Relaxed structures from a DFT study of these cases:
- I in place of one Si atom in the top plane of the Si-terminated tetragonal WSi2(112) surface
- I in place of one Si atom 0.5 Å below the Si-terminated tetragonal WSi2(112) surface
- I in place of one Si atom 4.4 Å below the Si-terminated tetragonal WSi2(112) surface

They can include metastable forms, forms that only their symmetry keeps from distorting, and reference structures, such as a clean host or a free molecule. Many lattices were held, and may come from another functional. Learned potentials proposed many of the starting structures, and made any amorphous part.

A slab (1 I, 47 Si and 20 W atoms), relaxed in rev-vdW-DF2 with the first 20 atoms held:
68
Lattice="9.1245 0 0 -4.5622 9.0855 0 0 0 24" pbc="T T F"
Si 2.281 3.577 5.5
Si 6.843 3.577 5.5
Si -2.281 8.12 5.5
Si 2.281 8.12 5.5
Si 0 2.423 6.17
Si 4.562 2.423 6.17
Si 0 6.966 6.17
Si 4.562 6.966 6.17
W 2.281 1.302 6.821
W 6.843 1.302 6.821
W -2.281 5.844 6.821
W 2.281 5.844 6.821
Si 0 0.18 7.473
Si 4.562 0.18 7.473
Si 0 4.723 7.473
Si 4.562 4.723 7.473
Si 2.281 3.569 8.143
Si 6.843 3.569 8.143
Si -2.281 8.111 8.143
Si 2.281 8.111 8.143
W -0.006 2.438 8.813
W 4.568 2.439 8.814
W -0.001 6.977 8.808
W 4.562 6.977 8.806
Si 2.281 1.299 9.418
Si 6.842 1.302 9.422
Si -2.282 5.84 9.418
Si 2.28 5.841 9.415
Si 0 0.155 10.113
Si 4.565 0.156 10.113
Si 0 4.698 10.117
Si 4.565 4.698 10.114
W 2.277 3.559 10.749
W -2.282 8.111 10.744
W 6.846 3.562 10.795
W 2.281 8.114 10.755
Si -0.005 2.445 11.477
Si 4.569 2.447 11.485
Si -0.004 6.987 11.461
Si 4.567 6.981 11.456
Si 2.285 1.284 12.093
Si 6.841 1.305 12.108
Si -2.28 5.827 12.089
Si 2.279 5.836 12.083
W 0 0.157 12.731
W 4.564 0.158 12.733
W 0.016 4.713 12.717
W 4.547 4.714 12.701
Si 2.311 3.532 13.323
Si -2.276 8.076 13.332
Si 2.29 8.09 13.335
Si 6.82 3.561 13.49
Si -0.024 2.458 14.245
Si 0.005 6.96 14.209
Si 4.539 6.959 14.229
Si 4.572 2.49 14.338
W 2.283 1.249 14.648
W 2.287 5.779 14.641
W -2.282 5.857 14.626
W 6.854 1.21 14.687
Si -0.015 0.171 15.323
Si 4.53 0.18 15.317
Si -0.123 4.716 15.392
Si 4.629 4.717 15.388
Si 2 3.476 15.775
Si -2.42 8.023 15.826
Si 2.118 7.954 15.802
I 6.865 2.344 17.242

A slab (1 I, 47 Si and 20 W atoms), relaxed in rev-vdW-DF2 with the first 20 atoms held:
68
Lattice="9.1245 0 0 -4.5622 9.0855 0 0 0 24" pbc="T T F"
Si 2.281 3.577 5.5
Si 6.843 3.577 5.5
Si -2.281 8.12 5.5
Si 2.281 8.12 5.5
Si 0 2.423 6.17
Si 4.562 2.423 6.17
Si 0 6.966 6.17
Si 4.562 6.966 6.17
W 2.281 1.302 6.821
W 6.843 1.302 6.821
W -2.281 5.844 6.821
W 2.281 5.844 6.821
Si 0 0.18 7.473
Si 4.562 0.18 7.473
Si 0 4.723 7.473
Si 4.562 4.723 7.473
Si 2.281 3.569 8.143
Si 6.843 3.569 8.143
Si -2.281 8.111 8.143
Si 2.281 8.111 8.143
W -0.002 2.436 8.811
W 4.563 2.437 8.811
W 0.001 6.981 8.812
W 4.562 6.984 8.811
Si 2.278 1.3 9.419
Si 6.845 1.299 9.421
Si -2.281 5.842 9.414
Si 2.279 5.843 9.416
Si -0.001 0.164 10.143
Si 4.565 0.152 10.109
Si 0 4.694 10.111
Si 4.562 4.699 10.107
W 2.287 3.571 10.754
W 6.836 3.568 10.757
W -2.275 8.11 10.762
W 2.272 8.11 10.777
Si 4.557 6.989 11.437
Si 0.005 2.44 11.468
Si 4.563 2.44 11.452
Si 0.003 6.991 11.451
Si 2.285 1.295 12.09
Si 6.843 1.292 12.094
Si -2.288 5.837 12.085
Si 2.273 5.848 12.094
W -0.002 0.166 12.723
W -0.006 4.701 12.732
W 4.552 4.715 12.726
W 4.573 0.168 12.755
Si 2.274 3.538 13.328
Si 6.867 3.541 13.33
Si -2.301 8.124 13.344
Si 2.332 8.122 13.436
Si -0.049 6.972 14.132
Si 4.527 6.96 14.103
Si -0.016 2.36 14.239
Si 4.546 2.463 14.196
W 2.356 1.251 14.652
W 6.798 1.282 14.671
W -2.304 5.838 14.655
W 2.247 5.774 14.652
Si -0.085 4.73 15.331
Si 4.473 4.783 15.348
Si 4.544 0.246 15.401
Si 1.973 3.437 15.796
Si 6.481 3.518 15.784
Si -2.514 8.093 15.763
Si 1.742 7.848 15.898
I 8.097 0.292 17.049

A slab (1 I, 47 Si and 20 W atoms), relaxed in rev-vdW-DF2 with the first 20 atoms held:
68
Lattice="9.1245 0 0 -4.5622 9.0855 0 0 0 24" pbc="T T F"
Si 2.281 3.577 5.5
Si 6.843 3.577 5.5
Si -2.281 8.12 5.5
Si 2.281 8.12 5.5
Si 0 2.423 6.17
Si 4.562 2.423 6.17
Si 0 6.966 6.17
Si 4.562 6.966 6.17
W 2.281 1.302 6.821
W 6.843 1.302 6.821
W -2.281 5.844 6.821
W 2.281 5.844 6.821
Si 0 0.18 7.473
Si 4.562 0.18 7.473
Si 0 4.723 7.473
Si 4.562 4.723 7.473
Si 2.281 3.569 8.143
Si 6.843 3.569 8.143
Si -2.281 8.111 8.143
Si 2.281 8.111 8.143
W -0.001 2.438 8.813
W 4.562 2.437 8.809
W 0 6.979 8.816
W 4.562 6.984 8.81
Si 2.279 1.299 9.419
Si 6.845 1.299 9.417
Si -2.281 5.839 9.417
Si 2.28 5.839 9.419
Si 0.003 0.166 10.145
Si 4.564 0.153 10.11
Si 0.001 4.691 10.117
Si 4.566 4.696 10.112
W 2.29 3.568 10.753
W 6.837 3.568 10.752
W -2.281 8.105 10.756
W 2.284 8.104 10.76
Si 4.56 6.984 11.444
Si -0.001 2.444 11.49
Si 4.565 2.436 11.46
Si 0.002 6.983 11.472
Si 2.279 1.295 12.091
Si 6.851 1.291 12.085
Si -2.267 5.836 12.1
Si 2.273 5.834 12.108
W 0.008 0.159 12.731
W 4.562 0.158 12.708
W 0.004 4.687 12.744
W 4.565 4.711 12.732
Si 2.283 3.538 13.336
Si 6.858 3.538 13.336
Si -2.259 8.109 13.344
Si 2.251 8.095 13.346
Si 4.568 6.957 14.109
Si -0.01 2.331 14.29
Si 4.567 2.448 14.282
Si 0.007 7.032 14.356
W 2.358 1.251 14.644
W 6.783 1.257 14.613
W -2.283 5.818 14.643
W 2.295 5.809 14.665
Si -0.038 4.722 15.329
Si 4.571 4.722 15.346
Si 4.58 0.168 15.364
Si 2.593 8.123 15.738
Si 2.192 3.466 15.796
Si -2.52 8.085 15.752
Si 6.739 3.449 15.928
I 6.75 3.489 18.439

A slab (1 I, 47 Si and 20 W atoms), relaxed in rev-vdW-DF2 with the first 20 atoms held:
68
Lattice="9.1245 0 0 -4.5622 9.0855 0 0 0 24" pbc="T T F"
Si 2.281 3.577 5.5
Si 6.843 3.577 5.5
Si -2.281 8.12 5.5
Si 2.281 8.12 5.5
Si 0 2.423 6.17
Si 4.562 2.423 6.17
Si 0 6.966 6.17
Si 4.562 6.966 6.17
W 2.281 1.302 6.821
W 6.843 1.302 6.821
W -2.281 5.844 6.821
W 2.281 5.844 6.821
Si 0 0.18 7.473
Si 4.562 0.18 7.473
Si 0 4.723 7.473
Si 4.562 4.723 7.473
Si 2.281 3.569 8.143
Si 6.843 3.569 8.143
Si -2.281 8.111 8.143
Si 2.281 8.111 8.143
W -0.001 2.441 8.829
W 4.564 2.441 8.822
W 0 6.984 8.822
W 4.563 6.986 8.825
Si 2.28 1.308 9.419
Si 6.845 1.3 9.407
Si -2.28 5.846 9.409
Si 2.28 5.838 9.415
Si 0.007 0.158 10.112
Si 4.558 0.153 10.113
Si 0.002 4.701 10.112
Si 4.561 4.704 10.106
W 2.282 3.575 10.777
W 6.844 3.575 10.766
W -2.275 8.127 10.773
W 2.273 8.104 10.772
Si 4.555 2.441 11.42
Si 0.017 2.45 11.468
Si 0.013 6.987 11.458
Si 4.55 7.003 11.467
Si 6.861 1.201 12.042
Si 2.263 1.292 12.108
Si 2.292 5.838 12.1
Si -2.287 5.921 12.065
W 0.019 4.732 12.744
W 4.545 4.695 12.739
W 0.001 0.16 12.753
W 4.568 0.177 12.781
Si 2.231 3.547 13.391
Si -2.28 8.11 13.392
Si 2.284 8.06 13.391
I 6.872 3.537 13.591
Si 4.406 2.402 14.079
Si 4.552 7.017 14.239
Si 0.019 6.999 14.252
Si 0.062 2.41 14.543
W 6.811 1.139 14.702
W 2.281 1.248 14.703
W 2.31 5.765 14.679
W -2.28 5.915 14.667
Si -0.046 0.12 15.395
Si 4.511 0.108 15.43
Si 4.612 4.77 15.445
Si -0.039 4.778 15.466
Si 2.162 7.954 15.948
Si 2.15 3.501 15.969
Si -2.442 8.049 15.971
Si 5.244 2.433 16.386

A slab (1 I, 47 Si and 20 W atoms), relaxed in rev-vdW-DF2 with the first 20 atoms held:
68
Lattice="9.1245 0 0 -4.5622 9.0855 0 0 0 24" pbc="T T F"
Si 2.281 3.577 5.5
Si 6.843 3.577 5.5
Si -2.281 8.12 5.5
Si 2.281 8.12 5.5
Si 0 2.423 6.17
Si 4.562 2.423 6.17
Si 0 6.966 6.17
Si 4.562 6.966 6.17
W 2.281 1.302 6.821
W 6.843 1.302 6.821
W -2.281 5.844 6.821
W 2.281 5.844 6.821
Si 0 0.18 7.473
Si 4.562 0.18 7.473
Si 0 4.723 7.473
Si 4.562 4.723 7.473
Si 2.281 3.569 8.143
Si 6.843 3.569 8.143
Si -2.281 8.111 8.143
Si 2.281 8.111 8.143
W 0.011 2.432 8.794
W 4.55 2.438 8.814
W 0.002 6.985 8.795
W 4.563 6.984 8.786
Si 2.285 1.293 9.429
Si 6.836 1.296 9.436
Si -2.281 5.835 9.429
Si 2.283 5.846 9.424
Si -0.006 0.157 10.106
Si 4.574 0.165 10.114
Si 0.001 4.705 10.1
Si 4.567 4.689 10.121
W 6.856 3.561 10.71
W 2.272 3.563 10.761
W -2.281 8.095 10.756
W 2.284 8.123 10.764
Si -0.035 2.445 11.408
Si 4.577 6.943 11.383
Si 4.602 2.446 11.528
Si -0.01 6.991 11.46
Si 2.317 1.302 12.097
Si -2.244 5.72 12.141
Si 2.281 5.833 12.097
Si 6.816 1.385 12.221
W 0.015 0.11 12.696
W 4.553 0.124 12.713
W 0.068 4.71 12.692
W 4.522 4.722 12.678
Si -2.3 8.078 13.341
Si 2.349 3.515 13.418
Si 2.298 8.096 13.368
Si -0.087 2.446 13.886
Si 4.522 6.875 13.955
Si 0.025 6.977 14.176
W 2.142 1.238 14.696
W 2.224 5.797 14.702
W -2.255 5.904 14.683
W 7.005 1.11 14.771
I 5.619 3.516 14.988
Si 4.592 0.418 15.264
Si -0.116 4.688 15.291
Si -4.494 9.032 15.342
Si -1.831 8.048 15.834
Si 2.197 7.981 15.894
Si 2.292 3.548 15.959
Si -0.09 2.331 16.276
Si 4.654 6.754 16.291
Si 3.298 1.658 17.003

A slab (1 I, 47 Si and 20 W atoms), relaxed in rev-vdW-DF2 with the first 20 atoms held:
68
Lattice="9.1245 0 0 -4.5622 9.0855 0 0 0 24" pbc="T T F"
Si 2.281 3.577 5.5
Si 6.843 3.577 5.5
Si -2.281 8.12 5.5
Si 2.281 8.12 5.5
Si 0 2.423 6.17
Si 4.562 2.423 6.17
Si 0 6.966 6.17
Si 4.562 6.966 6.17
W 2.281 1.302 6.821
W 6.843 1.302 6.821
W -2.281 5.844 6.821
W 2.281 5.844 6.821
Si 0 0.18 7.473
Si 4.562 0.18 7.473
Si 0 4.723 7.473
Si 4.562 4.723 7.473
Si 2.281 3.569 8.143
Si 6.843 3.569 8.143
Si -2.281 8.111 8.143
Si 2.281 8.111 8.143
W -0.002 2.441 8.821
W 4.564 2.441 8.828
W -0.001 6.986 8.825
W 4.563 6.983 8.822
Si 2.281 1.308 9.419
Si 6.841 1.3 9.407
Si -2.284 5.846 9.41
Si 2.281 5.838 9.415
Si 0.005 0.153 10.114
Si 4.556 0.159 10.112
Si 0.003 4.704 10.105
Si 4.561 4.701 10.112
W 2.28 3.575 10.777
W 6.844 3.575 10.766
W -2.286 8.127 10.773
W 2.288 8.103 10.771
Si 0.005 2.441 11.421
Si 4.545 2.45 11.468
Si 0.01 7.003 11.465
Si 4.549 6.987 11.459
Si 6.827 1.2 12.043
Si 2.3 1.293 12.108
Si 2.271 5.837 12.098
Si -2.276 5.922 12.066
W 0.016 4.695 12.739
W 4.541 4.733 12.746
W -0.006 0.177 12.781
W 4.561 0.161 12.752
Si 2.33 3.547 13.388
Si -2.286 8.11 13.392
Si 2.278 8.058 13.39
I 6.815 3.538 13.588
Si 0.159 2.403 14.086
Si 0.01 7.016 14.237
Si 4.541 6.999 14.253
Si 4.502 2.412 14.542
W 6.872 1.14 14.703
W 2.284 1.248 14.701
W 2.25 5.765 14.678
W -2.286 5.915 14.667
Si 0.051 0.108 15.428
Si 4.604 0.119 15.394
Si -0.052 4.77 15.444
Si 4.599 4.779 15.468
Si 2.388 7.954 15.945
Si 2.409 3.495 15.963
Si -2.118 8.047 15.976
Si -0.711 2.447 16.386

A slab (1 I, 47 Si and 20 W atoms), relaxed in rev-vdW-DF2 with the first 20 atoms held:
68
Lattice="9.1245 0 0 -4.5622 9.0855 0 0 0 24" pbc="T T F"
Si 2.281 3.577 5.5
Si 6.843 3.577 5.5
Si -2.281 8.12 5.5
Si 2.281 8.12 5.5
Si 0 2.423 6.17
Si 4.562 2.423 6.17
Si 0 6.966 6.17
Si 4.562 6.966 6.17
W 2.281 1.302 6.821
W 6.843 1.302 6.821
W -2.281 5.844 6.821
W 2.281 5.844 6.821
Si 0 0.18 7.473
Si 4.562 0.18 7.473
Si 0 4.723 7.473
Si 4.562 4.723 7.473
Si 2.281 3.569 8.143
Si 6.843 3.569 8.143
Si -2.281 8.111 8.143
Si 2.281 8.111 8.143
W 0.001 2.445 8.84
W 4.563 2.445 8.835
W 0 6.967 8.822
W 4.562 6.993 8.838
Si 2.258 1.295 9.417
Si 6.867 1.296 9.417
Si -2.271 5.855 9.428
Si 2.27 5.855 9.428
Si 4.563 0.045 10.052
Si 0.001 0.149 10.125
Si 0 4.707 10.115
Si 4.563 4.795 10.074
W 2.256 3.587 10.787
W 6.867 3.587 10.787
W -2.275 8.121 10.796
W 2.276 8.121 10.797
Si 0 2.452 11.487
Si 0.001 6.969 11.499
Si 4.563 6.996 11.505
I 4.562 2.417 11.559
Si -2.276 5.841 12.137
Si 2.279 5.842 12.137
Si 2.15 1.24 12.175
Si 6.976 1.241 12.176
W 0 0.123 12.778
W 4.562 0.073 12.789
W 0.001 4.687 12.752
W 4.564 4.729 12.778
Si 2.26 3.567 13.447
Si 6.863 3.566 13.449
Si -2.272 8.07 13.424
Si 2.274 8.072 13.427
Si 0 2.472 14.322
Si -0.004 6.988 14.298
Si 4.556 7.042 14.349
Si 4.563 2.507 14.623
W 2.291 1.264 14.705
W 6.834 1.265 14.705
W -2.283 5.805 14.708
W 2.286 5.805 14.708
Si 4.542 0.139 15.402
Si -0.019 0.188 15.415
Si -0.003 4.721 15.383
Si 4.561 4.762 15.422
Si 2.182 3.486 16.011
Si 6.899 3.491 16.015
Si -2.395 8.026 15.98
Si 2.143 8.022 15.985
